Relaxed structures: Hf3Si

In Hf3Si, one Hf atom in 24 was replaced by Sc, Zr or Ta. All runs used one cell of 32 atoms, in which the atoms and the lattice relaxed.

Sc substituting for Hf in Hf3Si (Pm-3n), 1 in 24, relaxed in r2SCAN:
{"group": "I-4m2", "cell": {"a": 10.748, "c": 10.753}, "sites": [["Hf", "2a", 0, 0, 0], ["Hf", "2b", 0, 0, 0.5], ["Hf", "2c", 0, 0.5, 0.25], ["Hf", "4e", 0, 0, 0.2497], ["Hf", "4f", 0, 0.5, 0.5007], ["Hf", "16j", 0.125, 0.2485, 0.6235], ["Hf", "16j", 0.1253, 0.2501, 0.1253], ["Sc", "2d", 0, 0.5, 0.75], ["Si", "8i", 0, 0.2476, 0.8775], ["Si", "8i", 0, 0.2497, 0.3752]]}

Sc substituting for Hf in Hf3Si (Pm-3n), 1 in 24, relaxed in PBEsol:
{"group": "I-4m2", "cell": {"a": 10.658, "c": 10.654}, "sites": [["Hf", "2a", 0, 0, 0], ["Hf", "2b", 0, 0, 0.5], ["Hf", "2c", 0, 0.5, 0.25], ["Hf", "4e", 0, 0, 0.2497], ["Hf", "4f", 0, 0.5, 0.501], ["Hf", "16j", 0.125, 0.2487, 0.6238], ["Hf", "16j", 0.1253, 0.2502, 0.1252], ["Sc", "2d", 0, 0.5, 0.75], ["Si", "8i", 0, 0.248, 0.8772], ["Si", "8i", 0, 0.25, 0.3751]]}

Zr substituting for Hf in Hf3Si (Pm-3n), 1 in 24, relaxed in r2SCAN:
{"group": "I-4m2", "cell": {"a": 10.758, "c": 10.735}, "sites": [["Hf", "2a", 0, 0, 0], ["Hf", "2b", 0, 0, 0.5], ["Hf", "2c", 0, 0.5, 0.25], ["Hf", "4e", 0, 0, 0.2496], ["Hf", "4f", 0, 0.5, 0.5018], ["Hf", "16j", 0.1249, 0.2505, 0.1251], ["Hf", "16j", 0.1253, 0.2487, 0.6248], ["Si", "8i", 0, 0.2486, 0.8751], ["Si", "8i", 0, 0.2501, 0.375], ["Zr", "2d", 0, 0.5, 0.75]]}

Zr substituting for Hf in Hf3Si (Pm-3n), 1 in 24, relaxed in PBEsol:
{"group": "I-4m2", "cell": {"a": 10.665, "c": 10.645}, "sites": [["Hf", "2a", 0, 0, 0], ["Hf", "2b", 0, 0, 0.5], ["Hf", "2c", 0, 0.5, 0.25], ["Hf", "4e", 0, 0, 0.2497], ["Hf", "4f", 0, 0.5, 0.5015], ["Hf", "16j", 0.1249, 0.2504, 0.125], ["Hf", "16j", 0.1253, 0.249, 0.6249], ["Si", "8i", 0, 0.2489, 0.875], ["Si", "8i", 0, 0.2501, 0.375], ["Zr", "2d", 0, 0.5, 0.75]]}

Ta substituting for Hf in Hf3Si (Pm-3n), 1 in 24, relaxed in r2SCAN:
{"group": "I-4m2", "cell": {"a": 10.726, "c": 10.709}, "sites": [["Hf", "2a", 0, 0, 0], ["Hf", "2b", 0, 0, 0.5], ["Hf", "2c", 0, 0.5, 0.25], ["Hf", "4e", 0, 0, 0.2499], ["Hf", "4f", 0, 0.5, 0.505], ["Hf", "16j", 0.1247, 0.2526, 0.6268], ["Hf", "16j", 0.1249, 0.2504, 0.1243], ["Si", "8i", 0, 0.2509, 0.3751], ["Si", "8i", 0, 0.2528, 0.8737], ["Ta", "2d", 0, 0.5, 0.75]]}

Ta substituting for Hf in Hf3Si (Pm-3n), 1 in 24, relaxed in PBEsol:
{"group": "I-4m2", "cell": {"a": 10.636, "c": 10.622}, "sites": [["Hf", "2a", 0, 0, 0], ["Hf", "2b", 0, 0, 0.5], ["Hf", "2c", 0, 0.5, 0.25], ["Hf", "4e", 0, 0, 0.2497], ["Hf", "4f", 0, 0.5, 0.5046], ["Hf", "16j", 0.1248, 0.2521, 0.6266], ["Hf", "16j", 0.1249, 0.2503, 0.1243], ["Si", "8i", 0, 0.2505, 0.3751], ["Si", "8i", 0, 0.2528, 0.8736], ["Ta", "2d", 0, 0.5, 0.75]]}
